Relaxed point defects in Mg3SbAs2K3 (Cmme)

Each is one defect in a periodic cell, named by the atoms that it adds and removes. Nearby atoms may have rearranged, and its site needn't be the most stable one. Unless it was free, the lattice is the bulk crystal's, which may come from another functional.

One As vacancy (As11K18Mg18Sb6, charge -1, atomic moments summing to 0.7 μB), relaxed in r2SCAN+rVV10:
53
Lattice="6.5445 0 -7.8693 -3.2723 9.8224 -7.8693 3.2723 9.8224 7.8693" pbc="T T T"
K 3.302 8.217 -12.859
K 3.285 11.409 -10.713
Sb 3.278 14.752 -9.474
As 0.048 11.429 -9.371
As 3.286 8.223 -9.325
Mg 4.907 6.643 -7.878
Mg 1.649 6.658 -7.853
Mg 1.633 9.818 -7.884
Mg 4.912 9.816 -7.869
Mg 1.621 12.978 -7.887
Mg 4.91 12.993 -7.86
Mg 4.909 16.513 -7.866
Mg 4.961 3.089 -7.814
Mg -1.659 9.884 -7.831
As 0.013 8.222 -6.421
As 6.552 8.225 -6.396
As 3.279 11.419 -6.396
Sb 3.27 4.908 -6.264
Sb 6.548 14.742 -6.246
K 0.013 4.932 -5.159
K 6.513 4.969 -5.126
K 3.257 14.741 -5.149
K 3.179 1.605 -4.978
K 3.269 8.217 -5.044
K 0.084 11.374 -5.017
K 6.548 11.409 -5.046
K -0.03 8.267 -2.876
K 6.547 8.253 -2.835
K 3.274 11.412 -2.849
K 3.303 18.095 -2.843
K 3.275 4.879 -2.735
K -0.005 14.714 -2.742
K 6.549 14.718 -2.716
Sb 0.006 4.937 -1.65
Sb 3.27 14.738 -1.633
As 3.274 8.229 -1.485
As 0.01 11.422 -1.454
As 6.517 11.404 -1.522
As -0.021 18.064 -1.47
Mg 1.533 3.032 -0.03
Mg 1.626 6.648 -0.029
Mg 4.896 6.656 0.007
Mg 1.642 9.822 0.001
Mg 4.922 9.83 -0.019
Mg 8.244 9.929 0.029
Mg 1.645 12.993 -0.001
Mg 4.927 12.986 -0.015
Mg 1.642 16.508 -0.009
As 6.545 8.25 1.484
As 3.276 11.419 1.465
Sb 3.216 4.861 1.609
K 3.275 8.225 2.838
K 3.249 11.417 5.022

One As vacancy (As11K18Mg18Sb6, charge -3), relaxed in r2SCAN+rVV10:
53
Lattice="6.5445 0 -7.8693 -3.2723 9.8224 -7.8693 3.2723 9.8224 7.8693" pbc="T T T"
K 3.387 8.228 -12.882
K 3.297 11.425 -10.474
Sb 3.256 14.769 -9.456
As 0.094 11.323 -9.421
As 3.315 8.234 -9.332
Mg 4.951 16.564 -7.968
Mg 4.949 3.185 -7.909
Mg 1.673 6.664 -7.879
Mg 4.925 6.654 -7.932
Mg 1.632 9.802 -7.935
Mg -1.612 9.889 -7.895
Mg 1.47 12.985 -7.887
Mg 4.907 13.027 -7.86
Mg 4.934 9.823 -7.846
As 0.044 8.189 -6.456
As 6.578 8.251 -6.412
As 3.288 11.439 -6.426
Sb 3.266 4.946 -6.279
Sb 6.579 14.788 -6.307
Mg 6.666 1.738 -6.104
K 0.03 4.981 -5.183
K 3.301 14.794 -5.219
K 6.565 5.058 -5.135
K 3.269 8.217 -5.06
K 6.622 11.441 -5.073
K 3.294 1.664 -5.006
K 0.13 11.438 -5.045
K -0.041 8.311 -2.894
K 6.563 8.256 -2.895
K 3.271 11.421 -2.905
K 3.332 18.1 -2.927
K -0.032 14.683 -2.792
K 6.554 14.766 -2.787
K 3.227 4.758 -2.657
Sb -0.04 5.01 -1.698
As 6.468 11.452 -1.671
Sb 3.284 14.745 -1.694
As 0.014 17.978 -1.689
As 3.29 8.251 -1.503
As 0.042 11.438 -1.432
Mg 8.339 9.965 -0.176
Mg 1.646 6.592 -0.054
Mg 4.977 9.878 -0.096
Mg 4.959 13.023 -0.073
Mg 1.662 16.546 -0.11
Mg 4.934 6.708 0.021
Mg 1.678 9.826 -0.009
Mg 1.678 13.016 -0.027
As 6.663 8.361 1.399
As 3.329 11.455 1.432
Sb 3.322 5.01 1.625
K 3.331 8.298 2.794
K 3.454 11.533 5.141

One As vacancy (As11K18Mg18Sb6, charge -2, atomic moments summing to 1 μB), relaxed in r2SCAN+rVV10:
53
Lattice="6.5445 0 -7.8693 -3.2723 9.8224 -7.8693 3.2723 9.8224 7.8693" pbc="T T T"
K 3.264 8.194 -12.842
K 3.262 11.42 -10.776
Sb 3.274 14.738 -9.489
As 0.016 11.442 -9.355
As 3.274 8.229 -9.32
Mg 4.917 6.628 -7.9
Mg 1.598 9.832 -7.892
Mg 4.902 9.817 -7.88
Mg 1.609 12.992 -7.894
Mg 4.902 12.993 -7.87
Mg 4.903 16.509 -7.89
Mg 1.646 6.665 -7.836
Mg -1.784 9.947 -7.758
Mg 5.092 2.985 -7.693
As -0.017 8.245 -6.429
As 6.552 8.229 -6.417
As 3.273 11.421 -6.403
Sb 3.3 4.894 -6.273
Sb 6.548 14.739 -6.252
K 0.025 4.937 -5.185
K 6.559 5.011 -5.125
K 3.269 8.216 -5.054
K 6.555 11.404 -5.054
K 3.273 14.758 -5.145
K 3.176 1.573 -4.994
K 0.072 11.413 -5.021
K -0.03 8.271 -2.895
K 3.272 11.41 -2.853
K 3.274 4.862 -2.752
K 6.564 8.254 -2.839
K 3.258 18.107 -2.814
K -0.011 14.712 -2.746
K 6.569 14.68 -2.686
Sb 0.016 4.947 -1.676
Sb 3.274 14.74 -1.616
As 3.272 8.228 -1.506
As 0.009 11.423 -1.457
As 6.524 11.39 -1.531
As -0.036 18.025 -1.533
Mg 1.639 6.638 -0.052
Mg 4.904 6.656 0.002
Mg 1.646 9.816 -0.013
Mg 4.935 9.818 -0.043
Mg 1.649 12.993 -0.002
Mg 4.965 12.972 -0.023
Mg 1.621 16.54 -0.023
Mg 1.536 3.086 0.097
Mg 8.249 9.882 0.088
As 3.281 11.413 1.449
As 6.511 8.205 1.478
Sb 3.287 4.938 1.616
K 3.286 8.235 2.818
K 3.247 11.418 5.071

One As vacancy (As11K18Mg18Sb6, atomic moments summing to 0.3 μB), relaxed in r2SCAN+rVV10:
53
Lattice="6.5445 0 -7.8693 -3.2723 9.8224 -7.8693 3.2723 9.8224 7.8693" pbc="T T T"
K 3.312 8.176 -12.874
K 3.297 11.408 -10.723
Sb 3.277 14.754 -9.489
As 3.286 8.234 -9.363
As 0.01 11.418 -9.375
Mg 4.906 3.134 -7.859
Mg 1.658 6.651 -7.875
Mg 4.905 6.654 -7.89
Mg 1.643 9.81 -7.884
Mg 4.917 9.822 -7.885
Mg 1.629 12.982 -7.89
Mg 4.918 12.997 -7.874
Mg 4.924 16.513 -7.867
Mg -1.606 9.854 -7.785
As 0.046 8.207 -6.397
As 6.547 8.23 -6.411
As 3.282 11.421 -6.423
Sb 3.279 4.911 -6.256
Sb 6.555 14.744 -6.261
K 0.017 4.923 -5.156
K 3.274 14.732 -5.15
K 6.527 5.019 -5.134
K 6.544 11.414 -5.052
K 3.141 1.619 -5.012
K 3.28 8.229 -5.038
K 0.16 11.386 -4.998
K -0.007 8.25 -2.867
K 6.535 8.258 -2.86
K 3.282 11.417 -2.857
K 3.279 18.073 -2.843
K 3.272 4.916 -2.739
K 0.006 14.743 -2.729
K 6.546 14.719 -2.738
Sb 0.007 4.909 -1.637
Sb 3.275 14.742 -1.643
As 3.276 8.228 -1.478
As 0.009 11.428 -1.478
As 6.506 11.415 -1.541
As 0.006 18.105 -1.444
Mg 1.596 3.103 0
Mg 1.632 6.655 -0.022
Mg 4.907 6.669 -0.01
Mg 1.638 9.828 -0.007
Mg 4.906 9.839 -0.023
Mg 8.169 9.893 -0.033
Mg 1.646 12.999 -0.015
Mg 4.915 12.999 -0.023
Mg 1.664 16.503 -0.002
As 6.568 8.273 1.484
As 3.272 11.425 1.458
Sb 3.245 4.88 1.619
K 3.266 8.243 2.839
K 3.244 11.419 5.013

One As vacancy (As23K36Mg36Sb12, charge +3), relaxed in r2SCAN+rVV10:
107
Lattice="0 0 -15.7385 9.8168 9.8224 -7.8693 9.8168 -9.8224 -7.8693" pbc="T T T"
K 16.101 1.588 -28.534
K 16.373 -1.581 -26.437
Sb 13.077 4.933 -25.23
As 13.077 -1.611 -25.074
As 16.357 1.594 -25.08
Mg 11.696 -6.448 -23.857
Mg 14.738 -3.159 -23.624
Mg 11.46 -3.119 -23.587
Mg 11.453 0.017 -23.608
Mg 14.72 0.001 -23.604
Mg 17.991 -0.006 -23.601
Mg 11.454 3.161 -23.605
Mg 14.72 3.167 -23.611
Mg 11.461 6.597 -23.562
As 9.82 -1.589 -22.132
As 16.347 -1.609 -22.139
As 13.09 1.599 -22.141
Sb 13.054 -4.966 -21.958
Sb 9.823 4.892 -21.959
K 6.547 4.869 -20.864
K 13.093 4.872 -20.867
K 9.82 -4.682 -20.824
K 6.567 -1.555 -20.766
K 13.071 -1.562 -20.764
K 9.818 1.582 -20.755
K 16.35 1.591 -20.781
K 9.826 8.088 -20.703
K 16.242 -1.655 -18.703
K 9.818 -1.556 -18.564
K 6.611 1.594 -18.619
K 13.024 1.592 -18.612
K 6.546 -4.916 -18.454
K 13.091 -4.914 -18.456
K 9.819 4.891 -18.457
K 9.823 -8.246 -18.422
Sb 9.82 -4.909 -17.36
Sb 6.54 4.905 -17.354
Sb 13.096 4.903 -17.357
As 6.543 -1.583 -17.219
As 13.096 -1.58 -17.213
As 3.293 1.601 -17.224
As 9.816 1.599 -17.218
As 16.344 1.602 -17.209
As 9.82 8.226 -17.213
Mg 1.885 -0.174 -15.969
Mg 17.752 -0.174 -15.957
Mg 4.921 -3.165 -15.76
Mg 14.719 -3.162 -15.753
Mg 8.176 -6.651 -15.737
Mg 11.466 -6.649 -15.735
Mg 8.187 -3.156 -15.741
Mg 11.452 -3.155 -15.739
Mg 5 0.001 -15.716
Mg 8.206 0.002 -15.74
Mg 11.429 0.004 -15.74
Mg 14.635 0.003 -15.705
Mg 4.993 3.168 -15.71
Mg 8.204 3.165 -15.74
Mg 11.429 3.165 -15.741
Mg 14.64 3.172 -15.706
Mg 8.185 6.654 -15.734
Mg 11.452 6.654 -15.735
As 9.82 -8.227 -14.281
As 9.819 -1.597 -14.265
As 3.255 -1.548 -14.248
As 16.382 -1.547 -14.237
As 6.578 1.596 -14.249
As 13.057 1.599 -14.243
Sb 6.535 -4.896 -14.139
Sb 13.103 -4.893 -14.137
Sb 9.818 4.917 -14.121
K 9.819 -4.911 -13.032
K 6.558 4.909 -13
K 13.076 4.908 -12.997
K 6.599 -1.578 -12.884
K 13.037 -1.573 -12.879
K 9.816 1.594 -12.881
K 9.817 8.244 -12.896
K 3.545 1.584 -12.806
K 9.809 -8.237 -10.819
K 6.486 -4.787 -10.701
K 13.15 -4.777 -10.698
K 3.273 -1.581 -10.699
K 9.821 -1.546 -10.724
K 6.605 1.588 -10.686
K 13.035 1.584 -10.682
K 9.82 4.87 -10.61
Sb 9.815 -4.94 -9.495
Sb 6.561 4.934 -9.487
As 6.56 -1.61 -9.338
As 3.282 1.596 -9.343
As 9.818 1.602 -9.337
As 9.814 8.295 -9.266
Mg 7.939 -6.443 -8.108
Mg 4.899 -3.159 -7.887
Mg 1.65 -0.007 -7.861
Mg 4.92 0.005 -7.865
Mg 8.187 0.018 -7.867
Mg 4.919 3.166 -7.867
Mg 8.188 3.162 -7.862
Mg 8.175 -3.116 -7.847
Mg 8.177 6.597 -7.816
As 3.293 -1.61 -6.404
As 6.552 1.599 -6.403
Sb 6.579 -4.96 -6.214
K 3.281 1.595 -5.044
K 3.398 -1.664 -2.974

One As vacancy (As23K36Mg36Sb12, charge +1), relaxed in r2SCAN+rVV10:
107
Lattice="0 0 -15.7385 9.8168 9.8224 -7.8693 9.8168 -9.8224 -7.8693" pbc="T T T"
K 16.201 1.586 -28.596
K 16.358 -1.586 -26.456
Sb 13.085 4.921 -25.239
As 13.084 -1.603 -25.089
As 16.361 1.595 -25.091
Mg 11.455 -6.654 -23.67
Mg 11.453 -3.16 -23.621
Mg 14.72 -3.17 -23.624
Mg 11.453 0.003 -23.619
Mg 14.721 -0.002 -23.618
Mg 17.993 -0.005 -23.613
Mg 11.454 3.164 -23.62
Mg 14.723 3.167 -23.619
Mg 11.453 6.653 -23.612
As 9.818 -1.593 -22.15
As 13.088 1.597 -22.151
As 16.351 -1.606 -22.146
Sb 13.053 -4.953 -21.99
Sb 9.82 4.908 -21.996
K 9.817 -4.754 -20.857
K 6.551 4.903 -20.885
K 13.087 4.902 -20.885
K 6.55 -1.583 -20.775
K 13.088 -1.583 -20.774
K 9.818 1.586 -20.777
K 16.351 1.589 -20.774
K 9.82 8.152 -20.74
K 9.82 -1.564 -18.585
K 16.341 -1.597 -18.629
K 6.564 1.588 -18.614
K 13.071 1.588 -18.614
K 9.82 -8.24 -18.533
K 6.547 -4.906 -18.475
K 13.091 -4.907 -18.471
K 9.816 4.895 -18.476
Sb 9.817 -4.909 -17.369
Sb 6.536 4.907 -17.367
Sb 13.099 4.907 -17.369
As 6.538 -1.59 -17.225
As 13.099 -1.588 -17.222
As 3.267 1.597 -17.234
As 9.818 1.599 -17.228
As 16.366 1.598 -17.233
As 9.818 8.226 -17.223
Mg 4.903 -3.155 -15.754
Mg 8.181 -3.159 -15.751
Mg 11.457 -3.158 -15.75
Mg 1.669 -0.013 -15.818
Mg 4.921 0.003 -15.754
Mg 8.186 0.002 -15.755
Mg 11.451 0.004 -15.753
Mg 17.97 -0.007 -15.816
Mg 4.915 3.165 -15.752
Mg 8.185 3.166 -15.752
Mg 11.45 3.166 -15.751
Mg 8.178 -6.653 -15.745
Mg 11.46 -6.652 -15.745
Mg 14.734 -3.153 -15.75
Mg 14.716 0.006 -15.749
Mg 14.719 3.167 -15.748
Mg 8.18 6.653 -15.747
Mg 11.456 6.653 -15.748
As 9.819 -8.227 -14.28
As 3.241 -1.555 -14.267
As 9.818 -1.592 -14.282
As 16.399 -1.551 -14.264
As 6.549 1.596 -14.281
As 13.086 1.599 -14.278
Sb 6.537 -4.9 -14.132
Sb 13.099 -4.899 -14.132
Sb 9.818 4.911 -14.13
K 9.818 -4.903 -13.023
K 6.538 4.91 -13.023
K 13.096 4.911 -13.023
K 6.562 -1.581 -12.899
K 13.075 -1.58 -12.898
K 3.435 1.582 -12.861
K 9.817 1.587 -12.908
K 9.817 8.232 -12.9
K 9.815 -8.229 -10.776
K 3.283 -1.586 -10.717
K 9.818 -1.574 -10.737
K 6.581 1.587 -10.714
K 13.053 1.584 -10.713
K 6.543 -4.895 -10.632
K 13.091 -4.895 -10.633
K 9.818 4.9 -10.62
Sb 9.816 -4.916 -9.511
Sb 6.553 4.925 -9.498
As 6.551 -1.602 -9.352
As 3.275 1.596 -9.353
As 9.818 1.598 -9.355
As 9.818 8.249 -9.346
Mg 8.173 -6.65 -7.93
Mg 4.917 -3.17 -7.886
Mg 8.181 -3.159 -7.882
Mg 1.644 -0.004 -7.875
Mg 4.916 0 -7.881
Mg 8.184 0.004 -7.881
Mg 4.915 3.169 -7.879
Mg 8.183 3.166 -7.88
Mg 8.185 6.655 -7.87
As 3.287 -1.605 -6.41
As 6.549 1.597 -6.412
Sb 6.58 -4.95 -6.248
K 3.284 1.589 -5.034
K 3.297 -1.601 -2.896

One As vacancy (As23K36Mg36Sb12, charge +2, atomic moments summing to 0.2 μB), relaxed in r2SCAN+rVV10:
107
Lattice="0 0 -15.7385 9.8168 9.8224 -7.8693 9.8168 -9.8224 -7.8693" pbc="T T T"
K 16.165 1.585 -28.582
K 16.366 -1.591 -26.466
Sb 13.086 4.926 -25.249
As 13.084 -1.607 -25.099
As 16.363 1.593 -25.1
Mg 11.576 -6.555 -23.765
Mg 14.732 -3.165 -23.64
Mg 11.463 -3.14 -23.615
Mg 11.457 0.008 -23.629
Mg 14.726 -0.001 -23.628
Mg 17.998 -0.006 -23.622
Mg 11.459 3.161 -23.629
Mg 14.728 3.166 -23.63
Mg 11.463 6.627 -23.605
As 9.823 -1.589 -22.155
As 16.352 -1.608 -22.16
As 13.092 1.595 -22.161
Sb 13.065 -4.957 -21.996
Sb 9.826 4.901 -21.995
K 9.826 -4.735 -20.852
K 6.549 4.892 -20.887
K 13.102 4.891 -20.885
K 6.562 -1.577 -20.788
K 13.087 -1.581 -20.788
K 9.824 1.582 -20.784
K 16.355 1.593 -20.798
K 9.826 8.134 -20.743
K 16.307 -1.62 -18.673
K 9.826 -1.561 -18.598
K 6.593 1.59 -18.628
K 13.054 1.59 -18.627
K 9.826 -8.24 -18.505
K 6.546 -4.912 -18.475
K 13.1 -4.91 -18.477
K 9.823 4.896 -18.48
Sb 9.821 -4.908 -17.382
Sb 6.544 4.905 -17.381
Sb 13.101 4.905 -17.382
As 6.545 -1.586 -17.236
As 13.102 -1.584 -17.233
As 3.283 1.604 -17.241
As 9.823 1.599 -17.239
As 16.363 1.603 -17.239
As 9.823 8.225 -17.233
Mg 1.779 -0.091 -15.904
Mg 17.869 -0.089 -15.897
Mg 8.181 -6.653 -15.753
Mg 11.466 -6.652 -15.754
Mg 4.919 -3.163 -15.77
Mg 8.187 -3.161 -15.759
Mg 11.459 -3.16 -15.76
Mg 14.73 -3.16 -15.768
Mg 4.963 0.003 -15.751
Mg 8.2 0.003 -15.765
Mg 11.447 0.004 -15.763
Mg 8.199 3.168 -15.762
Mg 11.446 3.169 -15.763
Mg 8.187 6.653 -15.758
Mg 11.459 6.654 -15.758
Mg 14.685 0.004 -15.746
Mg 4.959 3.169 -15.748
Mg 14.686 3.171 -15.749
As 9.824 -8.228 -14.295
As 3.256 -1.556 -14.271
As 9.823 -1.591 -14.29
As 16.393 -1.554 -14.268
As 6.569 1.596 -14.281
As 13.077 1.599 -14.279
Sb 6.541 -4.897 -14.145
Sb 13.108 -4.896 -14.146
Sb 9.823 4.912 -14.136
K 9.823 -4.905 -13.059
K 6.553 4.908 -13.028
K 13.092 4.908 -13.027
K 6.584 -1.581 -12.905
K 13.065 -1.579 -12.903
K 9.82 1.587 -12.908
K 9.822 8.237 -12.915
K 3.48 1.585 -12.848
K 9.82 -8.236 -10.807
K 6.521 -4.846 -10.678
K 13.121 -4.847 -10.675
K 3.283 -1.593 -10.724
K 9.822 -1.566 -10.738
K 6.599 1.588 -10.714
K 13.049 1.587 -10.714
K 9.823 4.882 -10.631
Sb 9.82 -4.923 -9.512
Sb 6.563 4.929 -9.509
As 6.561 -1.606 -9.361
As 3.285 1.594 -9.362
As 9.824 1.597 -9.364
As 9.821 8.266 -9.327
Mg 8.068 -6.553 -8.026
Mg 4.911 -3.164 -7.904
Mg 8.183 -3.137 -7.88
Mg 1.651 -0.006 -7.883
Mg 4.922 0 -7.888
Mg 8.19 0.009 -7.892
Mg 4.921 3.168 -7.891
Mg 8.191 3.163 -7.89
Mg 8.186 6.629 -7.862
As 3.295 -1.608 -6.421
As 6.557 1.597 -6.423
Sb 6.581 -4.951 -6.259
K 3.292 1.592 -5.059
K 3.341 -1.621 -2.938

One As vacancy (As11K18Mg18Sb6, charge +3), relaxed in HSE06:
53
Lattice="6.5445 0 -7.8693 -3.2723 9.8224 -7.8693 3.2723 9.8224 7.8693" pbc="T T T"
K 3.322 8.113 -12.888
K 3.327 11.403 -10.562
Sb 3.28 14.738 -9.47
As 3.281 8.222 -9.352
As 0.038 11.409 -9.345
Mg 4.651 3.403 -8.099
Mg -1.364 9.626 -8.107
Mg 1.633 6.655 -7.91
Mg 4.943 9.828 -7.862
Mg 4.939 12.985 -7.86
Mg 4.904 6.701 -7.842
Mg 1.722 9.812 -7.826
Mg 1.719 12.999 -7.824
Mg 4.908 16.41 -7.81
As -0.002 8.245 -6.374
As 6.538 8.228 -6.385
As 3.312 11.412 -6.388
Sb 3.281 4.892 -6.237
Sb 6.548 14.712 -6.239
K -0.008 4.889 -5.116
K 6.551 5.099 -5.105
K 3.275 14.683 -5.108
K 3.013 1.6 -4.961
K 3.269 8.264 -5.017
K 0.255 11.402 -4.95
K 6.543 11.403 -5.018
K 6.434 8.205 -2.916
K 3.369 17.969 -2.947
K 3.327 5.042 -2.805
K 0.013 8.249 -2.821
K 3.285 11.405 -2.82
K 6.476 14.809 -2.807
K -0.001 14.701 -2.722
Sb -0.005 4.875 -1.59
Sb 3.264 14.739 -1.604
As 0 11.418 -1.488
As 3.264 8.222 -1.449
As 6.526 11.434 -1.432
As 0.008 18.113 -1.375
Mg 1.899 3.387 -0.255
Mg 7.926 9.633 -0.199
Mg 4.904 6.649 -0.013
Mg 1.642 6.698 0.04
Mg 1.611 9.834 0.006
Mg 1.614 12.98 -0.004
Mg 4.818 12.999 0.049
Mg 1.642 16.409 0.048
Mg 4.816 9.817 0.061
As 6.549 8.241 1.504
As 3.228 11.422 1.496
Sb 3.249 4.867 1.644
K 3.236 8.241 2.882
K 3.198 11.4 4.984

One As vacancy (As11K18Mg18Sb6, charge +2, atomic moments summing to 0.2 μB), relaxed in HSE06:
53
Lattice="6.5445 0 -7.8693 -3.2723 9.8224 -7.8693 3.2723 9.8224 7.8693" pbc="T T T"
K 3.312 8.156 -12.891
K 3.314 11.405 -10.62
Sb 3.275 14.738 -9.476
As 3.279 8.225 -9.352
As 0.017 11.419 -9.351
Mg 4.773 3.297 -8.007
Mg -1.476 9.711 -8.034
Mg 1.635 6.655 -7.895
Mg 4.905 6.681 -7.857
Mg 1.686 9.814 -7.851
Mg 4.931 9.826 -7.866
Mg 4.927 12.991 -7.862
Mg 1.68 12.999 -7.847
Mg 4.908 16.439 -7.831
As -0.009 8.246 -6.394
As 6.539 8.224 -6.391
As 3.293 11.415 -6.4
Sb 3.286 4.897 -6.251
Sb 6.547 14.727 -6.244
K -0.004 4.902 -5.13
K 6.542 5.054 -5.108
K 3.28 14.7 -5.124
K 3.078 1.602 -4.979
K 3.272 8.252 -5.022
K 0.188 11.396 -4.98
K 6.54 11.408 -5.027
K 6.479 8.222 -2.878
K 3.339 18.006 -2.91
K 3.304 4.986 -2.769
K 0.009 8.245 -2.83
K 3.283 11.404 -2.828
K 6.507 14.776 -2.779
K -0.006 14.71 -2.725
Sb 0 4.889 -1.604
Sb 3.267 14.736 -1.607
As 3.27 8.222 -1.453
As 0.001 11.42 -1.482
As 6.541 11.425 -1.447
As -0.001 18.088 -1.418
Mg 1.766 3.276 -0.143
Mg 8.039 9.722 -0.116
Mg 1.639 6.678 0.022
Mg 4.906 6.65 -0.009
Mg 1.621 9.829 0.006
Mg 4.855 9.819 0.04
Mg 1.621 12.987 0.001
Mg 4.858 13 0.028
Mg 1.639 16.437 0.026
As 6.558 8.247 1.502
As 3.247 11.422 1.483
Sb 3.246 4.873 1.634
K 3.247 8.237 2.868
K 3.216 11.406 4.988

One As vacancy (As11K18Mg18Sb6, charge +1), relaxed in HSE06:
53
Lattice="6.5445 0 -7.8693 -3.2723 9.8224 -7.8693 3.2723 9.8224 7.8693" pbc="T T T"
K 3.295 8.165 -12.871
K 3.292 11.407 -10.656
Sb 3.27 14.741 -9.472
As 0.003 11.426 -9.356
As 3.27 8.227 -9.347
Mg -1.594 9.8 -7.955
Mg 4.897 3.189 -7.925
Mg 1.636 6.655 -7.879
Mg 4.907 6.658 -7.878
Mg 1.647 9.819 -7.869
Mg 4.917 9.822 -7.872
Mg 1.642 12.996 -7.863
Mg 4.914 12.993 -7.868
Mg 4.911 16.47 -7.851
As -0.021 8.249 -6.404
As 6.542 8.224 -6.406
As 3.277 11.418 -6.408
Sb 3.294 4.892 -6.263
Sb 6.548 14.729 -6.256
K 0.006 4.912 -5.14
K 6.538 5.045 -5.106
K 3.272 14.72 -5.132
K 3.126 1.601 -4.994
K 3.277 8.24 -5.024
K 0.141 11.396 -4.992
K 6.544 11.404 -5.037
K 3.295 18.04 -2.868
K 0.004 8.243 -2.839
K 6.526 8.248 -2.849
K 3.291 11.41 -2.833
K 3.278 4.932 -2.743
K -0.002 14.721 -2.73
K 6.533 14.731 -2.746
Sb 0.006 4.905 -1.623
Sb 3.273 14.739 -1.609
As 3.28 8.222 -1.464
As -0.001 11.422 -1.479
As 6.552 11.417 -1.468
As -0.009 18.067 -1.457
Mg 1.638 3.173 -0.048
Mg 1.638 6.658 -0.003
Mg 4.905 6.654 -0.004
Mg 1.633 9.824 -0.006
Mg 4.896 9.824 0.01
Mg 8.151 9.81 -0.047
Mg 1.633 12.991 -0.006
Mg 4.898 12.997 0.003
Mg 1.637 16.467 0.005
As 6.57 8.256 1.498
As 3.266 11.422 1.467
Sb 3.237 4.873 1.625
K 3.26 8.235 2.845
K 3.233 11.411 5.003

One As vacancy (As11K18Mg18Sb6, atomic moments summing to 0.3 μB), relaxed in HSE06:
53
Lattice="6.5445 0 -7.8693 -3.2723 9.8224 -7.8693 3.2723 9.8224 7.8693" pbc="T T T"
K 3.307 8.183 -12.865
K 3.296 11.405 -10.717
Sb 3.28 14.757 -9.479
As 3.286 8.227 -9.365
As 0.018 11.425 -9.371
Mg 4.909 3.137 -7.866
Mg 4.907 6.65 -7.892
Mg 1.659 6.651 -7.868
Mg 1.649 9.811 -7.891
Mg 4.915 9.823 -7.892
Mg 1.632 12.987 -7.892
Mg 4.914 12.999 -7.882
Mg 4.92 16.511 -7.866
Mg -1.601 9.855 -7.803
As 0.041 8.214 -6.403
As 6.546 8.227 -6.415
As 3.283 11.425 -6.425
Sb 3.287 4.899 -6.278
Sb 6.547 14.745 -6.278
K 0.02 4.923 -5.141
K 6.518 5.01 -5.13
K 6.543 11.41 -5.051
K 3.283 14.736 -5.15
K 3.144 1.614 -5
K 3.279 8.234 -5.037
K 0.164 11.384 -4.983
K -0.003 8.25 -2.865
K 6.539 8.266 -2.851
K 3.281 11.407 -2.86
K 6.549 14.718 -2.757
K 3.28 18.091 -2.845
K 3.266 4.909 -2.741
K 0 14.744 -2.734
Sb 0.014 4.906 -1.612
Sb 3.275 14.747 -1.626
As 3.273 8.22 -1.477
As 0.01 11.431 -1.478
As 6.503 11.42 -1.536
As 0.004 18.1 -1.435
Mg 1.598 3.102 -0.005
Mg 1.634 6.652 -0.019
Mg 4.907 6.665 -0.012
Mg 1.638 9.827 -0.012
Mg 4.902 9.837 -0.027
Mg 8.165 9.893 -0.037
Mg 1.643 13.002 -0.015
Mg 4.911 13.001 -0.023
Mg 1.661 16.498 0.002
As 6.566 8.275 1.482
As 3.273 11.428 1.454
Sb 3.239 4.877 1.607
K 3.267 8.25 2.839
K 3.251 11.413 5.026

One As vacancy (As11K18Mg18Sb6, charge -1, atomic moments summing to 0.7 μB), relaxed in HSE06:
53
Lattice="6.5445 0 -7.8693 -3.2723 9.8224 -7.8693 3.2723 9.8224 7.8693" pbc="T T T"
K 3.301 8.212 -12.858
K 3.288 11.41 -10.709
Sb 3.284 14.752 -9.471
As 0.054 11.434 -9.377
As 3.289 8.22 -9.324
Mg 4.91 6.638 -7.881
Mg 1.636 9.819 -7.885
Mg 4.912 9.817 -7.867
Mg 1.626 12.984 -7.895
Mg 4.909 12.999 -7.864
Mg 4.908 16.513 -7.87
Mg 4.958 3.1 -7.83
Mg 1.651 6.657 -7.85
Mg -1.651 9.881 -7.841
As 0.012 8.223 -6.423
As 6.552 8.22 -6.396
As 3.28 11.425 -6.398
Sb 3.276 4.898 -6.277
Sb 6.545 14.746 -6.259
K 0.016 4.935 -5.148
K 6.505 4.961 -5.113
K 3.265 14.738 -5.147
K 3.175 1.603 -4.974
K 3.266 8.225 -5.035
K 0.081 11.365 -5.009
K 6.546 11.404 -5.038
K -0.022 8.268 -2.873
K 3.277 11.399 -2.85
K 6.551 8.261 -2.823
K 3.302 18.099 -2.836
K 3.273 4.881 -2.736
K -0.02 14.718 -2.73
K 6.551 14.712 -2.723
Sb 0.016 4.937 -1.637
Sb 3.267 14.739 -1.618
As 3.273 8.228 -1.483
As 0.011 11.424 -1.451
As 6.516 11.406 -1.518
As -0.022 18.07 -1.465
Mg 1.533 3.033 -0.046
Mg 1.626 6.647 -0.035
Mg 4.899 6.651 -0.008
Mg 1.642 9.82 0.001
Mg 4.922 9.827 -0.021
Mg 8.238 9.927 0.029
Mg 1.641 12.999 0.002
Mg 4.926 12.99 -0.019
Mg 1.639 16.508 -0.012
As 6.539 8.243 1.487
As 3.277 11.423 1.46
Sb 3.208 4.857 1.594
K 3.269 8.232 2.846
K 3.243 11.412 5.018
